Relaxed structures: amorphous SiO2/HfO2 with an oxide layer of 50% Ti and 50% W

Each slab has the added oxide between SiO2 below and HfO2 above. Learned potentials melted, quenched and relaxed it. DFT then relaxed only its middle, for up to 12 steps.

A slab (Hf24O116Si24Ti4W4), relaxed in r2SCAN:
172
Lattice="10.5 0 0 0 10.5 0 0 0 30" pbc="T T F"
O 3.003 5.303 5.289
O 2.218 7.992 5.323
O 0.328 6.162 5.522
O 0.389 10.054 5.559
O 3.948 2.685 5.843
Si 1.937 6.441 5.827
O 3.007 0.001 5.852
O 8.006 0.011 5.98
O 9.13 8.247 6.048
Si 4.059 4.326 6.135
O 5.602 4.932 6.069
Si 1.809 9.397 6.085
O 8.254 5.712 6.287
Si 9.46 9.825 6.343
Si 9.542 6.713 6.4
Si 3.913 1.186 6.562
O 5.473 0.71 6.718
Si 6.841 5.403 7.067
Si 6.946 0.243 7.224
O 2.064 6.485 7.452
O 3.537 4.511 7.616
O 1.465 8.93 7.647
O 9.767 10.467 7.833
O 6.519 6.773 7.89
O 10.076 6.903 7.927
O 3.166 1.264 8.007
O 7.048 4.171 8.122
O 6.835 9.361 8.094
O 7.665 1.368 8.175
Si 1.074 7.456 8.288
Si 9.141 1.09 8.849
Si 6.793 7.977 8.949
O 10.055 2.446 9.085
Si 3.457 4.208 9.158
Si 3.053 0.55 9.437
O 2.099 3.369 9.434
O 3.615 9.529 9.44
O 4.865 3.5 9.48
Si 6.423 3.872 9.626
O 3.417 5.605 9.943
O 1.139 7.304 9.881
O 8.123 7.797 9.863
Si 0.588 3.303 10.03
O 5.605 8.026 10.032
O 1.605 0.529 10.19
O 0.064 4.824 10.239
O 8.984 0.372 10.273
O 4.032 1.38 10.414
O 7.076 2.643 10.507
O 6.561 5.115 10.649
Si 4.375 8.808 10.685
Si 0.562 6.205 10.957
O 0.743 2.596 11.493
Si 3.345 6.164 11.452
Si 8.398 7.661 11.469
O 3.447 7.763 11.453
Si 1.309 1.085 11.715
O 9.806 6.88 11.701
O 4.789 9.888 11.829
Si 9.027 0.141 11.86
Si 4.244 0.911 11.939
O 1.817 5.85 11.957
Si 6.904 2.338 12.092
O 8.494 9.144 12.147
O 7.224 6.855 12.222
Si 6.289 5.498 12.253
O 4.609 5.558 12.27
O 0.074 0.267 12.385
O 8.058 1.288 12.536
O 5.432 1.815 12.544
O 2.717 1.003 12.573
O 6.99 3.827 12.883
O 6.232 5.692 14.015
O 4.199 8.136 14.522
O 4.963 3.447 14.988
W 7.053 4.151 15.016
O 8.681 4.903 15.081
Hf 5.09 6.612 15.366
O 5.066 0.118 15.46
O 7.449 2.466 15.608
O 2.409 2.537 15.769
Ti 3.789 9.299 15.83
O 2.15 10.263 15.824
O 3.605 5.394 16.017
O 0.808 5.547 16.004
O 9.077 7.367 16.195
O 10.371 1.576 16.314
W 3.771 3.418 16.352
O 6.402 4.981 16.43
O 6.186 7.777 16.442
W 9.691 5.747 16.738
O 2.876 7.751 16.72
Ti 5.68 0.57 17.091
W 1.214 0.661 17.073
O 7.63 10.458 17.13
Hf 8.563 1.867 17.292
O 4.712 2.181 17.317
Ti 2.277 6.213 17.3
O 9.096 4 17.385
Hf 7.711 8.287 17.585
O 4.465 9.724 17.609
O 2.916 4.243 17.987
O 0.339 9.95 18.011
O 0.393 6.363 18.18
O 2.183 1.462 18.343
O 8.438 6.265 18.266
O 7.095 2.572 18.471
O 5.975 0.412 19.079
O 9.655 1.559 19.059
Hf 7.788 4.444 19.119
O 2.901 6.548 19.065
O 6.264 8.219 19.069
O 6.007 5.228 19.173
O 8.907 8.456 19.297
Ti 4.764 9.536 19.556
O 2.883 9.701 19.715
O 9.781 4.537 19.893
Hf 2.945 4.539 20
Hf 9.798 10.062 20.035
Hf 9.891 6.651 20.074
O 4.247 2.854 20.202
Hf 2.733 1.327 20.378
Hf 6.196 1.908 20.391
Hf 6.006 6.739 20.421
O 1.546 3.1 20.481
O 0.57 8.396 20.536
Hf 2.488 7.757 20.631
Hf 9.961 2.733 20.686
O 7.849 3.123 20.774
O 7.948 6.052 20.848
O 4.517 8.193 20.837
O 8.161 0.352 20.946
O 1.278 5.886 20.904
O 4.577 0.477 21.001
O 0.852 0.632 20.964
O 4.332 5.618 21.033
O 2.751 1.737 22.594
O 6.248 1.738 22.59
O 9.749 1.739 22.591
O 2.751 6.985 22.577
O 6.255 6.988 22.576
O 9.758 6.985 22.575
O 2.755 4.455 22.777
O 6.253 4.458 22.769
O 9.753 4.457 22.775
O 2.753 9.71 22.781
O 6.252 9.712 22.785
O 9.754 9.711 22.779
Hf 1.003 0.326 23.073
Hf 4.502 0.327 23.077
Hf 8.004 0.327 23.074
Hf 1.004 5.572 23.057
Hf 4.503 5.574 23.056
Hf 8.004 5.576 23.055
Hf 2.753 2.99 24.175
Hf 6.252 2.993 24.171
Hf 9.751 2.991 24.173
Hf 2.752 8.234 24.165
Hf 6.253 8.236 24.167
Hf 9.755 8.234 24.163
O 0.998 1.692 24.548
O 8.001 1.697 24.546
O 1.003 6.936 24.533
O 4.506 6.942 24.528
O 8.006 6.943 24.528
O 4.504 1.695 24.551
O 1.003 4.135 24.591
O 4.504 4.139 24.591
O 8 4.141 24.589
O 1.003 9.379 24.595
O 4.5 9.382 24.6
O 8.006 9.383 24.595

A slab (Hf24O116Si24Ti4W4), relaxed in r2SCAN:
172
Lattice="10.5 0 0 0 10.5 0 0 0 30" pbc="T T F"
O 2.867 2.865 5.424
O 5.545 3.432 5.391
O 0.218 3.483 5.386
O 0.972 0.906 5.523
O 7.656 1.917 5.46
O 0.403 8.743 5.58
O 8.999 10.304 5.579
O 10.279 6.094 5.697
O 8.203 4.44 5.795
Si 1.363 2.436 5.913
Si 7.058 3.302 6.008
Si 9.795 4.607 6.147
O 2.228 7.192 6.109
Si 0.024 10.211 6.101
Si 7.805 0.562 6.324
Si 4.264 2.882 6.27
Si 0.621 7.326 6.32
O 6.435 10.212 6.32
O 4.045 9.175 6.57
O 4.459 1.349 6.799
Si 3.308 7.849 7.118
Si 5.028 10.358 7.103
O 4.31 6.599 7.408
O 1.403 2.57 7.534
O 4.238 3.925 7.528
O 6.815 3.069 7.579
O 0.079 10.281 7.738
O 10.083 4.404 7.758
O 8.265 0.832 7.87
O 2.075 5.135 7.939
O 0.199 7.421 7.904
Si 3.682 5.298 8.161
Si 1.043 3.939 8.334
O 2.537 8.238 8.507
O 5.268 10.115 8.682
Si 9.358 0.05 8.791
Si 6.477 3.216 9.113
Si 1.138 7.765 9.181
O 8.655 9.139 9.201
O 6.522 4.796 9.461
O 5.083 2.534 9.599
O 3.928 5.598 9.738
O 1.216 3.584 9.878
O 7.616 2.512 10.023
O 9.838 0.894 10.089
O 1.251 6.472 10.169
O 0.65 8.903 10.237
Si 5.203 9.66 10.227
O 7.796 6.853 10.283
O 4.473 8.221 10.338
Si 7.981 8.452 10.5
Si 6.989 5.554 10.814
O 6.673 9.345 10.831
Si 4.341 6.699 10.872
O 4.513 0.391 11.054
Si 4.671 2.024 11.09
Si 1.741 3.364 11.391
O 3.275 2.781 11.485
Si 7.513 2.784 11.622
O 5.69 6.157 11.576
Si 10.078 1.201 11.679
O 7.707 4.427 11.776
Si 1.637 6.362 11.755
O 8.966 8.529 11.765
Si 0.049 8.813 11.768
O 0.736 2.271 12.003
O 3.185 6.762 11.986
O 5.965 2.402 12.052
O 1.506 4.792 12.157
O 8.68 1.858 12.276
O 0.134 10.322 12.36
O 0.771 7.54 12.506
O 3.174 5.942 14.75
O 2.97 1.293 14.926
O 5.768 6.646 14.893
O 8.403 5.135 15.044
O 2.761 8.902 15.011
O 0.456 0.177 15.142
O 7.563 9.072 15.064
O 5.644 4.058 15.186
Ti 3.989 7.44 15.33
O 0.899 4.85 15.702
W 6.779 5.42 15.749
W 2.196 10.491 15.721
O 9.706 2.54 15.858
O 6.059 0.952 15.959
O 5.15 8.834 16.143
Ti 9.801 4.293 16.165
Ti 2.574 5.195 16.337
W 6.665 9.743 16.342
Ti 10.029 0.929 16.643
Hf 5.417 2.699 16.686
O 3.49 3.69 16.797
O 8.478 0.109 16.953
O 3.454 6.879 16.962
O 7.207 6.589 17.099
O 6.933 3.972 17.218
O 3.423 0.128 17.265
O 1.125 0.247 17.409
O 9.784 4.266 17.96
O 6.879 9.155 18.221
O 2 5.295 18.297
O 4.64 2.321 18.506
O 10.141 6.679 18.475
O 9.698 1.682 18.603
O 7.035 1.777 18.654
Hf 8.267 7.25 18.742
O 1.796 8.662 18.693
O 4.126 8.843 18.858
Hf 8.169 3.446 18.964
Hf 3.093 3.625 19.024
O 4.522 5.326 18.961
O 9.357 9.008 18.958
W 2.738 10.307 18.969
Hf 8.235 0.165 19.135
O 2.238 1.696 19.113
Hf 3.104 6.958 19.058
O 7.77 5.373 19.375
Hf 0.158 5.355 19.93
Hf 5.58 1.896 20.244
O 1.4 3.707 20.21
O 6.772 7.378 20.231
Hf 0.32 8.497 20.213
Hf 0.428 1.851 20.266
Hf 5.54 8.905 20.26
O 1.322 10.374 20.315
Hf 5.917 5.46 20.362
O 1.555 6.823 20.416
O 6.638 0.078 20.491
O 3.996 0.185 20.459
O 6.686 3.534 20.483
O 9.448 3.528 20.603
O 4.287 7.131 20.742
O 9.367 0.357 20.776
O 4.121 3.44 20.754
O 9.422 7.038 20.764
O 5.315 1.847 22.35
O 0.066 1.848 22.352
O 0.068 5.349 22.353
O 5.318 5.349 22.352
O 0.067 8.848 22.351
O 5.317 8.848 22.352
O 2.788 1.846 22.546
O 8.039 1.846 22.546
O 2.788 5.344 22.547
O 8.04 5.345 22.547
O 2.789 8.844 22.547
O 8.039 8.845 22.547
Hf 3.902 0.095 22.834
Hf 9.153 0.095 22.834
Hf 3.902 3.595 22.835
Hf 9.154 3.595 22.835
Hf 3.904 7.095 22.837
Hf 9.153 7.096 22.836
Hf 1.317 1.844 23.935
Hf 6.566 1.844 23.936
Hf 1.317 5.343 23.938
Hf 6.567 5.343 23.937
Hf 1.317 8.842 23.937
Hf 6.567 8.843 23.936
O 0.021 0.097 24.309
O 5.27 0.099 24.308
O 0.021 3.597 24.309
O 5.271 3.597 24.307
O 0.02 7.099 24.311
O 5.27 7.098 24.311
O 2.462 0.093 24.358
O 7.712 0.093 24.358
O 2.463 3.594 24.361
O 7.713 3.593 24.36
O 2.462 7.091 24.36
O 7.712 7.093 24.359

A slab (Hf24O116Si24Ti4W4), relaxed in r2SCAN:
172
Lattice="10.5 0 0 0 10.5 0 0 0 30" pbc="T T F"
O 1.528 5.65 5.345
O 10.086 7.745 5.444
O 2.357 2.89 5.546
O 7.409 8.107 5.532
O 4.692 8.739 5.485
O 2.846 0.21 5.593
O 0.362 1.265 5.62
O 3.949 4.829 5.97
Si 0.961 7.053 6.026
O 2.122 8.178 5.964
O 8.904 10.155 6.014
Si 1.901 1.433 6.108
Si 2.369 4.428 6.099
O 8.444 2.309 6.245
Si 8.849 8.543 6.165
Si 3.306 9.261 6.192
O 6.804 4.389 6.258
Si 5.981 8.136 6.296
Si 9.491 1.085 6.465
Si 5.364 5.053 6.739
O 5.612 6.641 6.779
Si 8.04 3.655 7.069
O 9.398 4.539 7.321
O 0.579 6.617 7.543
O 1.598 4.3 7.555
O 6.166 9.104 7.604
O 1.927 1.31 7.741
O 8.875 8.168 7.739
O 3.611 9.394 7.791
O 9.86 1.13 8.053
Si 0.256 5.11 8.059
O 5.057 4.369 8.17
O 7.438 3.297 8.546
Si 4.966 9.235 8.682
Si 0.757 1.27 8.857
Si 9.78 8.731 9.107
O 5.114 0.246 9.257
O 0.524 10.065 9.312
Si 6.178 4.057 9.368
O 0.508 7.82 9.628
O 0.136 5.032 9.653
O 5.065 8.167 9.858
O 3.189 2 9.985
O 0.472 2.216 10.071
Si 3.973 0.624 10.332
O 6.874 5.211 10.301
O 8.687 8.943 10.291
O 2.799 10.03 10.279
Si 1.648 8.841 10.359
O 5.158 3.453 10.488
O 2.459 4.464 10.73
O 2.728 7.618 10.731
Si 3.58 3.304 10.872
Si 0.91 4.905 11.09
Si 4.257 7.714 11.217
Si 10.346 2.218 11.573
O 4.778 6.227 11.585
O 4.83 0.645 11.706
O 8.769 1.786 11.735
Si 6.377 5.899 11.729
O 7.049 7.393 11.694
Si 8.133 8.554 11.782
O 0.967 9.088 11.824
O 0.123 3.754 11.963
O 0.715 6.245 11.974
O 0.686 1.105 12.382
O 3.547 2.743 12.384
O 7.509 9.963 12.431
O 4.566 8.696 12.516
Ti 0.479 7.8 12.905
O 9.201 8.04 12.864
Si 8.139 0.934 12.985
O 6.606 5.127 13.122
Ti 5.285 10.258 13.199
O 6.747 1.48 13.608
O 2.356 4.477 13.614
Si 0.464 0.659 13.953
O 9.317 0.884 14.107
Ti 3.185 2.476 14.08
O 4.198 0.886 14.208
O 1.732 7.261 14.281
O 0.624 9.591 14.388
O 1.541 1.665 14.655
W 2.595 5.725 14.798
O 4.351 6.034 14.751
O 4.617 3.207 15.043
Hf 6.161 4.976 15.112
O 6.005 9.957 15.121
Ti 5.939 1.709 15.352
O 7.621 5.93 15.848
O 6.963 3.228 15.881
O 1.984 4.789 16.154
O 10.296 6.999 16.155
Hf 0.981 8.529 16.155
O 2.583 9.975 16.229
O 7.311 0.963 16.58
O 7.935 8.627 16.618
O 2.693 7.361 16.754
O 4.853 1.111 16.909
W 6.592 9.636 16.921
O 9.839 3.668 17.007
O 5.28 5.654 17.116
W 3.135 0.754 17.288
O 2.179 2.242 17.328
O 5.189 8.437 17.329
Hf 8.936 6.163 17.35
Hf 8.169 2.691 17.595
O 0.11 9.512 17.572
W 4.129 6.813 17.78
Hf 1.07 4.063 17.93
O 7.902 4.613 18.448
O 2.966 5.291 18.419
O 0.151 5.718 18.593
O 7.05 10.036 18.738
O 9.167 1.252 18.763
O 3.237 0.098 18.922
O 8.659 7.444 18.858
Hf 9.305 9.34 19.048
O 6.66 2.528 19.133
O 4.302 7.049 19.532
O 0.717 3.109 19.609
O 3.501 3.173 20.076
O 0.115 8.468 20.202
Hf 7.27 4.279 20.323
Hf 3.502 5.156 20.348
Hf 7.095 1.02 20.355
Hf 10.382 6.554 20.439
Hf 10.229 1.749 20.541
Hf 3.389 1.344 20.593
O 5.224 0.511 20.947
O 8.436 2.701 20.92
O 5.443 4.975 20.932
O 8.807 10.498 20.907
O 1.546 0.687 20.961
O 8.738 5.471 20.985
O 1.643 5.586 20.988
O 3.454 1.481 22.643
O 6.956 1.484 22.643
O 10.453 1.482 22.641
O 3.455 6.731 22.638
O 6.955 6.733 22.64
O 10.456 6.731 22.641
O 3.457 4.204 22.838
O 6.957 4.206 22.836
O 10.459 4.205 22.837
O 3.457 9.454 22.839
O 6.957 9.456 22.837
O 10.461 9.456 22.839
Hf 1.71 0.07 23.128
Hf 5.207 0.07 23.128
Hf 8.709 0.069 23.126
Hf 1.708 5.319 23.125
Hf 5.207 5.32 23.124
Hf 8.708 5.32 23.123
Hf 3.457 2.734 24.227
Hf 6.958 2.734 24.226
Hf 10.457 2.733 24.226
Hf 3.457 7.982 24.225
Hf 6.956 7.984 24.225
Hf 10.458 7.983 24.225
O 1.705 1.442 24.598
O 5.207 1.441 24.598
O 8.708 1.437 24.598
O 8.707 3.879 24.648
O 1.709 6.691 24.595
O 5.205 6.69 24.595
O 8.706 6.688 24.595
O 8.708 9.128 24.649
O 1.708 3.882 24.655
O 5.208 3.882 24.652
O 1.708 9.131 24.657
O 5.207 9.131 24.653

A slab (Hf24O116Si24Ti4W4), relaxed in r2SCAN:
172
Lattice="10.5 0 0 0 10.5 0 0 0 30" pbc="T T F"
O 2.196 9.582 5.317
O 3.457 1.497 5.457
O 4.907 9.695 5.476
O 2.229 6.995 5.602
O 3.56 4.339 5.7
O 10.252 8.343 5.833
Si 3.481 10.419 5.888
Si 1.383 8.343 6.036
O 7.583 8.795 6.088
Si 3.714 2.834 6.387
Si 2.72 5.62 6.366
O 10.402 2.577 6.597
Si 6.082 9.27 6.552
O 9.355 0.16 6.673
O 1.267 4.969 6.687
Si 9.071 9.065 6.744
O 5.261 2.635 6.907
O 6.335 0.138 7.368
Si 0.986 3.529 7.361
O 5.471 8.047 7.416
Si 9.438 1.567 7.453
O 2.467 2.821 7.484
O 3.37 10.364 7.528
O 7.912 2.169 7.606
O 3.667 6.087 7.613
O 1.453 8.596 7.642
Si 6.341 1.71 7.723
O 9.073 8.654 8.332
Si 4.519 7.212 8.425
Si 2.511 9.425 8.546
O 0.241 3.894 8.734
O 10.253 1.353 8.847
O 9.43 6.233 9.073
O 3.45 8.221 9.136
O 6.009 1.925 9.276
O 5.256 6.368 9.563
Si 8.892 7.651 9.577
Si 10.495 5.173 9.726
O 1.954 10.084 9.925
O 1.529 5.591 10.122
O 7.4 7.581 10.145
Si 10.007 1.471 10.435
O 9.329 0.059 10.814
Si 5.755 1.729 10.84
Si 6.08 6.944 10.827
O 4.814 0.41 10.942
O 9.788 8.05 10.861
O 0.929 1.859 11.14
O 8.978 2.532 11.088
O 9.797 4.956 11.184
O 1.944 7.825 11.172
O 5.334 3.205 11.405
O 5.298 8.223 11.435
Si 1.998 9.382 11.419
Si 2.107 6.297 11.472
O 6.961 1.246 11.795
O 6.38 5.711 11.834
Si 9.713 9.354 11.799
Si 4.821 9.663 11.989
O 3.523 5.949 12.13
O 0.706 9.727 12.316
Si 8.114 2.171 12.444
O 2.665 3.462 12.431
O 3.246 9.669 12.388
Si 1.335 2.578 12.516
Si 6.012 4.252 12.469
Si 10.27 5.011 12.722
O 1.183 5.838 12.772
O 7.408 3.551 12.974
O 8.781 9.191 13.075
O 0.149 3.485 13.162
O 5.661 9.907 13.332
O 1.812 1.412 13.55
O 8.871 1.373 13.624
Ti 3.193 4.764 13.584
O 4.977 4.425 13.73
O 9.281 5.753 13.73
O 4.491 7.723 14.737
Hf 8.989 10.206 14.745
O 7.372 7.764 14.808
Ti 6.017 8.9 14.786
O 4.126 1.106 15.097
W 2.321 0.809 15.176
O 2.301 4.473 15.224
Ti 8.755 6.611 15.232
O 0.496 0.066 15.276
O 9.819 8.226 15.515
O 7.133 10.495 15.535
O 2.673 9.622 15.855
O 7.63 5.363 15.961
O 9.741 3.171 16.194
O 5.898 2.969 16.265
O 1.999 2.01 16.443
O 2.124 7.332 16.353
W 3.871 7.744 16.482
O 5.193 9.281 16.458
Hf 5.513 0.926 16.574
O 10.171 5.835 16.613
Hf 0.96 3.966 16.744
Hf 0.827 8.963 16.656
Hf 7.975 3.693 16.873
O 4.568 6.113 16.851
O 9.369 10.15 17.097
Ti 4.983 4.276 17.238
O 7.488 1.745 17.906
O 4.279 0.953 18.057
O 1.352 10.255 18.205
O 3.683 3.583 18.296
O 8.394 7.201 18.345
O 3.821 8.338 18.266
O 6.271 4.332 18.424
O 1.125 5.156 18.449
W 9.996 6.361 18.431
W 8.463 0.314 18.457
O 8.856 4.445 18.507
O 0.433 7.947 18.476
O 0.871 2.728 18.551
Hf 2.407 1.391 18.743
O 7.295 9.588 18.942
O 9.621 0.528 19.753
O 4.049 5.995 19.917
Hf 0.535 4.004 20.141
Hf 4.021 7.889 20.144
Hf 7.6 4.232 20.234
O 10.042 5.863 20.192
Hf 7.671 7.886 20.198
Hf 0.762 9.59 20.23
Hf 4.183 4.133 20.266
O 7.085 6.043 20.306
O 2.044 0.601 20.463
O 2.401 3.341 20.718
O 5.902 3.23 20.769
O 9.327 3.207 20.79
O 2.195 8.275 20.759
O 5.821 8.37 20.778
O 9.477 8.487 20.768
O 0.625 4.43 22.435
O 4.124 4.429 22.436
O 7.626 4.431 22.436
O 0.624 9.678 22.417
O 4.121 9.677 22.417
O 7.623 9.678 22.419
O 0.626 1.907 22.626
O 4.129 1.904 22.625
O 7.628 1.907 22.627
O 0.625 7.152 22.618
O 4.126 7.152 22.62
O 7.625 7.152 22.619
Hf 2.378 3.021 22.922
Hf 5.877 3.021 22.922
Hf 9.376 3.022 22.922
Hf 2.376 8.269 22.902
Hf 5.876 8.269 22.901
Hf 9.376 8.268 22.902
Hf 0.626 0.432 24.005
Hf 4.127 0.43 24.005
Hf 7.627 0.432 24.006
Hf 0.625 5.688 24.015
Hf 4.125 5.689 24.016
Hf 7.625 5.689 24.016
O 2.377 1.582 24.441
O 5.879 1.581 24.444
O 9.377 1.581 24.444
O 2.373 4.396 24.39
O 5.875 4.397 24.39
O 9.374 4.396 24.391
O 2.374 6.838 24.435
O 5.875 6.839 24.437
O 9.375 6.838 24.437
O 2.377 9.644 24.37
O 5.874 9.643 24.369
O 9.379 9.641 24.37

A slab (Hf24O116Si24Ti4W4), relaxed in r2SCAN:
172
Lattice="10.5 0 0 0 10.5 0 0 0 30" pbc="T T F"
O 2.8 1.732 5.3
O 3.78 4.45 5.393
O 2.109 9.531 5.533
O 5.702 6.305 5.648
O 2.849 6.98 5.725
Si 4.111 5.93 6.044
Si 3.501 2.99 6.083
O 8.087 7.658 6.119
Si 2.239 0.499 6.231
O 0.204 7.961 6.431
Si 1.842 8.138 6.374
O 8.111 5.045 6.521
Si 7.133 6.383 6.521
O 4.866 2.257 6.573
O 9.102 10.183 6.636
O 0.777 1.049 6.658
O 8.94 2.442 6.946
Si 9.228 8.556 6.888
Si 9.775 1.052 7.245
O 2.535 3.349 7.347
O 3.264 0.193 7.512
Si 8.142 3.76 7.546
O 4.159 5.885 7.668
O 6.579 3.515 7.824
O 2.259 8.384 7.943
Si 5.511 2.351 8.047
O 6.653 6.576 8.063
O 4.837 8.443 8.077
Si 3.508 9.333 8.406
Si 5.133 6.892 8.511
O 8.918 8.432 8.479
O 6.283 1.079 8.693
O 9.939 0.973 8.865
Si 2.794 3.078 8.916
O 4.367 2.756 9.116
O 8.663 4.085 9.057
O 1.868 1.868 9.45
O 2.475 4.408 9.765
O 8.56 6.463 9.757
O 5.178 6.074 9.955
Si 9.085 7.92 9.981
O 3.481 9.574 9.986
Si 0.488 1.29 10.082
Si 6.196 1.553 10.365
Si 8.524 5.029 10.374
O 6.263 3.165 10.526
O 0.029 7.791 10.718
Si 5.686 4.734 10.841
O 8.056 8.755 10.88
O 0.858 0.019 11.028
O 4.773 1.135 10.992
O 10.357 2.368 11.092
O 7.291 0.708 11.217
O 9.891 4.873 11.206
Si 2.724 4.873 11.3
Si 4.207 10.176 11.307
O 7.193 5.133 11.358
O 2.247 6.425 11.398
O 4.293 4.566 11.698
O 5.519 9.27 11.665
Si 7.104 9.674 11.757
Si 0.939 7.239 11.944
Si 0.115 3.673 11.999
O 1.702 3.975 12.215
Si 1.497 10.188 12.503
O 3.117 10.387 12.462
O 1.417 8.573 12.784
O 0.303 6.492 13.22
O 7.558 9.445 13.283
O 9.787 3.557 13.372
O 0.784 0.418 13.717
O 8.796 1.113 14.353
O 7.615 7.036 14.423
O 4.914 4.63 14.591
Si 7.939 8.676 14.62
O 2.828 6.436 14.687
Ti 9.107 2.729 14.788
Hf 1.001 7.265 14.979
O 9.516 8.781 15.047
O 9.956 5.734 15.397
Hf 10.317 0.188 15.506
O 7.77 4.04 15.471
W 8.244 5.764 15.597
O 2.74 1.198 15.683
O 0.198 2.389 15.65
W 3.748 5.211 15.685
O 1.587 9.174 15.668
O 6.98 9.155 15.82
O 2.441 3.986 16.158
O 4.109 8.832 16.299
W 2.863 10.171 16.622
Ti 1.59 2.487 16.843
O 4.719 0.54 16.885
O 8.93 0.852 16.873
O 1.284 6.636 16.859
O 4.852 3.25 16.987
O 4.641 6.073 16.977
Ti 5.765 9.328 17.127
O 8.062 6.456 17.199
O 1.11 0.523 17.272
W 5.074 1.956 18.09
O 6.846 2.524 18.375
O 0.664 2.746 18.39
O 5.835 8.035 18.375
O 3.104 2.049 18.524
O 2.877 9.969 18.521
O 6.272 0.107 18.568
Hf 8.268 0.826 18.673
Hf 1.358 6.071 18.711
O 8.366 9.209 18.719
O 3.104 4.851 18.765
O 10.037 4.971 18.754
O 6.664 5.322 19.083
Hf 4.732 6.237 19.13
Ti 1.435 0.864 19.285
Hf 8.556 6.288 19.259
O 2.869 7.319 19.277
O 10.188 0.426 19.368
O 10.459 7.408 19.407
O 4.992 2.523 19.968
O 8.539 2.469 20.09
Hf 10.26 3.525 20.218
Hf 6.794 3.661 20.22
Hf 6.605 9.011 20.208
Hf 3.115 3.538 20.261
Hf 9.781 9.082 20.252
Hf 3.362 8.924 20.361
O 1.478 2.2 20.625
O 5.001 7.628 20.614
O 8.145 7.649 20.644
O 1.381 4.866 20.689
O 4.768 4.875 20.749
O 1.478 9.912 20.672
O 4.867 10.179 20.745
O 8.494 4.89 20.775
O 8.144 10.339 20.836
O 3.108 3.752 22.399
O 6.608 3.751 22.401
O 10.107 3.753 22.403
O 3.108 9 22.4
O 6.607 9.001 22.401
O 10.106 9.002 22.399
O 3.108 1.028 22.596
O 6.608 1.028 22.597
O 10.107 1.029 22.597
O 3.108 6.278 22.598
O 6.609 6.278 22.597
O 10.109 6.28 22.593
Hf 1.357 5.166 22.885
Hf 4.858 5.166 22.885
Hf 8.358 5.165 22.884
Hf 1.357 10.416 22.882
Hf 4.858 10.415 22.884
Hf 8.357 10.417 22.884
Hf 3.108 2.501 23.983
Hf 6.608 2.503 23.985
Hf 10.108 2.502 23.985
Hf 3.108 7.752 23.984
Hf 6.609 7.75 23.984
Hf 10.108 7.751 23.983
O 1.357 1.355 24.407
O 4.858 1.355 24.409
O 8.358 1.357 24.41
O 1.361 3.796 24.357
O 4.854 3.796 24.358
O 8.355 3.798 24.359
O 1.357 6.605 24.409
O 4.859 6.605 24.409
O 8.36 6.605 24.41
O 1.356 9.046 24.355
O 4.857 9.046 24.358
O 8.357 9.046 24.357
